Relaxed surfaces of Pt5Au4 (P-3m1)

Miller indices refer to the conventional cell with roughly a = 2.8 Å, c = 21.0 Å. A slab's termination, or an adsorbate's site, needn't be the most stable one. Unless it was free, the lattice is the bulk crystal's, which may come from another functional.

A (0001) slab (4 Au and 5 Pt atoms), relaxed in RPBE:
9
Lattice="2.8752 0 0 -1.4376 2.49 0 0 0 33.0576" pbc="T T F"
Au 1.438 0.83 7.065
Au 0 0 9.631
Pt 0 1.66 12.018
Pt 1.438 0.83 14.283
Pt 0 0 16.529
Pt 0 1.66 18.774
Pt 1.438 0.83 21.04
Au 0 0 23.426
Au 0 1.66 25.992

A (0001) slab with OH added as an adsorbate (28 Au, 1 H, 1 O and 35 Pt atoms), relaxed in RPBE with the first 35 atoms held:
65
Lattice="-1.4376 7.47 0 -7.188 2.49 0 0 0 33.0576" pbc="T T F"
Au -1.438 0.83 5.815
Au -5.75 3.32 5.815
Au -2.875 3.32 5.815
Au -7.188 5.81 5.815
Au -4.313 5.81 5.815
Au -1.438 5.81 5.815
Au -5.75 8.3 5.815
Au 0 0 8.381
Au -4.313 2.49 8.381
Au -1.438 2.49 8.381
Au -5.75 4.98 8.381
Au -2.875 4.98 8.381
Au -7.188 7.47 8.381
Au -4.313 7.47 8.381
Pt -2.875 1.66 10.768
Pt -7.188 4.15 10.768
Pt -4.313 4.15 10.768
Pt -1.438 4.15 10.768
Pt -5.75 6.64 10.768
Pt -2.875 6.64 10.768
Pt -7.188 9.13 10.768
Pt -1.438 0.83 13.033
Pt -5.75 3.32 13.033
Pt -2.875 3.32 13.033
Pt -7.188 5.81 13.033
Pt -4.313 5.81 13.033
Pt -1.438 5.81 13.033
Pt -5.75 8.3 13.033
Pt 0 0 15.279
Pt -4.313 2.49 15.279
Pt -1.438 2.49 15.279
Pt -5.75 4.98 15.279
Pt -2.875 4.98 15.279
Pt -7.188 7.47 15.279
Pt -4.313 7.47 15.279
Pt -2.876 1.663 17.528
Pt -7.188 4.15 17.529
Pt -4.309 4.149 17.531
Pt -1.44 4.154 17.531
Pt -5.748 6.64 17.528
Pt -2.879 6.637 17.531
Pt -7.19 9.128 17.528
Pt -1.435 0.83 19.797
Pt -5.753 3.323 19.798
Pt -2.862 3.313 19.805
Pt -7.191 5.807 19.796
Pt -4.328 5.802 19.805
Pt -1.441 5.826 19.803
Pt -5.751 8.301 19.793
Au -7.187 2.509 22.222
Au -4.31 2.496 22.173
Au -1.422 2.482 22.227
Au -5.77 4.973 22.228
Au -2.878 4.98 22.17
Au -7.193 7.471 22.166
Au -4.312 7.469 22.17
Au -2.887 1.671 24.709
Au -4.293 4.148 24.708
Au -1.438 4.186 24.704
Au -2.893 6.637 24.692
Au -5.738 6.666 24.701
Au -7.179 9.125 24.694
Au -7.185 4.173 24.852
O -7.198 3.997 26.949
H -7.189 4.906 27.3

A (0001) slab with OH added as an adsorbate (28 Au, 1 H, 1 O and 35 Pt atoms), relaxed in RPBE with the first 35 atoms held:
65
Lattice="-1.4376 7.47 0 -7.188 2.49 0 0 0 33.0576" pbc="T T F"
Au -1.438 0.83 5.815
Au -5.75 3.32 5.815
Au -2.875 3.32 5.815
Au -7.188 5.81 5.815
Au -4.313 5.81 5.815
Au -1.438 5.81 5.815
Au -5.75 8.3 5.815
Au 0 0 8.381
Au -4.313 2.49 8.381
Au -1.438 2.49 8.381
Au -5.75 4.98 8.381
Au -2.875 4.98 8.381
Au -7.188 7.47 8.381
Au -4.313 7.47 8.381
Pt -2.875 1.66 10.768
Pt -7.188 4.15 10.768
Pt -4.313 4.15 10.768
Pt -1.438 4.15 10.768
Pt -5.75 6.64 10.768
Pt -2.875 6.64 10.768
Pt -7.188 9.13 10.768
Pt -1.438 0.83 13.033
Pt -5.75 3.32 13.033
Pt -2.875 3.32 13.033
Pt -7.188 5.81 13.033
Pt -4.313 5.81 13.033
Pt -1.438 5.81 13.033
Pt -5.75 8.3 13.033
Pt 0 0 15.279
Pt -4.313 2.49 15.279
Pt -1.438 2.49 15.279
Pt -5.75 4.98 15.279
Pt -2.875 4.98 15.279
Pt -7.188 7.47 15.279
Pt -4.313 7.47 15.279
Pt -2.876 1.657 17.529
Pt -4.306 4.145 17.53
Pt -1.438 4.147 17.533
Pt -7.186 4.158 17.534
Pt -5.755 6.638 17.527
Pt -2.876 6.64 17.527
Pt -7.19 9.13 17.527
Pt -1.432 0.831 19.797
Pt -5.757 3.317 19.796
Pt -2.868 3.302 19.809
Pt -7.196 5.82 19.823
Pt -4.324 5.802 19.784
Pt -1.433 5.811 19.797
Pt -5.76 8.295 19.796
Au -2.878 4.963 22.138
Au -4.328 7.462 22.144
Au -4.329 2.478 22.182
Au -1.422 2.466 22.243
Au -5.773 4.97 22.185
Au -7.204 7.494 22.247
Au -1.443 7.465 22.208
Au -4.347 4.118 24.618
Au -2.972 6.589 24.615
Au -2.959 1.612 24.694
Au -1.512 4.102 24.719
Au -5.812 6.592 24.698
Au -7.29 4.136 24.822
Au -7.253 9.039 24.838
O -6.443 2.923 26.629
H -1.456 7.465 27.048

A (0001) slab with OH added as an adsorbate (28 Au, 1 H, 1 O and 35 Pt atoms), relaxed in RPBE with the first 35 atoms held:
65
Lattice="-1.4376 7.47 0 -7.188 2.49 0 0 0 33.0576" pbc="T T F"
Au -1.438 0.83 5.815
Au -5.75 3.32 5.815
Au -2.875 3.32 5.815
Au -7.188 5.81 5.815
Au -4.313 5.81 5.815
Au -1.438 5.81 5.815
Au -5.75 8.3 5.815
Au 0 0 8.381
Au -4.313 2.49 8.381
Au -1.438 2.49 8.381
Au -5.75 4.98 8.381
Au -2.875 4.98 8.381
Au -7.188 7.47 8.381
Au -4.313 7.47 8.381
Pt -2.875 1.66 10.768
Pt -7.188 4.15 10.768
Pt -4.313 4.15 10.768
Pt -1.438 4.15 10.768
Pt -5.75 6.64 10.768
Pt -2.875 6.64 10.768
Pt -7.188 9.13 10.768
Pt -1.438 0.83 13.033
Pt -5.75 3.32 13.033
Pt -2.875 3.32 13.033
Pt -7.188 5.81 13.033
Pt -4.313 5.81 13.033
Pt -1.438 5.81 13.033
Pt -5.75 8.3 13.033
Pt 0 0 15.279
Pt -4.313 2.49 15.279
Pt -1.438 2.49 15.279
Pt -5.75 4.98 15.279
Pt -2.875 4.98 15.279
Pt -7.188 7.47 15.279
Pt -4.313 7.47 15.279
Pt -2.874 1.667 17.531
Pt -7.182 4.146 17.531
Pt -4.313 4.15 17.533
Pt -1.438 4.149 17.527
Pt -5.75 6.64 17.527
Pt -2.882 6.637 17.531
Pt -7.188 9.131 17.527
Pt -1.438 0.83 19.795
Pt -5.745 3.314 19.809
Pt -2.873 3.328 19.809
Pt -7.192 5.804 19.791
Pt -4.321 5.808 19.809
Pt -1.441 5.816 19.791
Pt -5.743 8.3 19.791
Au -7.188 7.47 22.148
Au -0.005 0.005 22.195
Au -4.301 2.485 22.2
Au -1.439 2.483 22.195
Au -5.76 4.972 22.2
Au -2.877 4.993 22.2
Au -4.306 7.472 22.195
Au -2.961 1.713 24.708
Au -4.313 4.15 24.739
Au -1.414 4.133 24.684
Au -7.099 4.198 24.708
Au -2.878 6.539 24.708
Au -5.747 6.669 24.684
Au -7.214 9.118 24.684
O -1.438 0.83 26.33
H -1.438 0.83 27.305

A (0001) slab with O2H added as an adsorbate (28 Au, 1 H, 2 O and 35 Pt atoms), relaxed in RPBE with the first 35 atoms held:
66
Lattice="-1.4376 7.47 0 -7.188 2.49 0 0 0 33.0576" pbc="T T F"
Au -1.438 0.83 5.815
Au -5.75 3.32 5.815
Au -2.875 3.32 5.815
Au -7.188 5.81 5.815
Au -4.313 5.81 5.815
Au -1.438 5.81 5.815
Au -5.75 8.3 5.815
Au 0 0 8.381
Au -4.313 2.49 8.381
Au -1.438 2.49 8.381
Au -5.75 4.98 8.381
Au -2.875 4.98 8.381
Au -7.188 7.47 8.381
Au -4.313 7.47 8.381
Pt -2.875 1.66 10.768
Pt -7.188 4.15 10.768
Pt -4.313 4.15 10.768
Pt -1.438 4.15 10.768
Pt -5.75 6.64 10.768
Pt -2.875 6.64 10.768
Pt -7.188 9.13 10.768
Pt -1.438 0.83 13.033
Pt -5.75 3.32 13.033
Pt -2.875 3.32 13.033
Pt -7.188 5.81 13.033
Pt -4.313 5.81 13.033
Pt -1.438 5.81 13.033
Pt -5.75 8.3 13.033
Pt 0 0 15.279
Pt -4.313 2.49 15.279
Pt -1.438 2.49 15.279
Pt -5.75 4.98 15.279
Pt -2.875 4.98 15.279
Pt -7.188 7.47 15.279
Pt -4.313 7.47 15.279
Pt -2.876 1.663 17.53
Pt -7.186 4.149 17.527
Pt -4.315 4.149 17.531
Pt -1.439 4.149 17.528
Pt -5.75 6.643 17.528
Pt -2.875 6.64 17.529
Pt -7.183 9.128 17.53
Pt -1.438 0.827 19.798
Pt -5.761 3.313 19.801
Pt -2.876 3.332 19.8
Pt -7.187 5.811 19.791
Pt -4.309 5.812 19.799
Pt -1.438 5.814 19.796
Pt -5.737 8.296 19.806
Au -4.316 2.494 22.173
Au -1.442 2.491 22.168
Au -5.75 4.98 22.169
Au -2.876 4.997 22.213
Au -7.186 7.476 22.17
Au -4.297 7.462 22.229
Au -1.454 7.464 22.221
Au -2.887 1.69 24.699
Au -1.439 4.147 24.687
Au -7.187 4.167 24.695
Au -4.334 4.157 24.707
Au -5.77 6.654 24.708
Au -7.183 9.133 24.704
Au -2.889 6.652 24.894
O -2.713 6.45 27.077
O -3.217 7.557 27.818
H -4.095 7.229 28.104
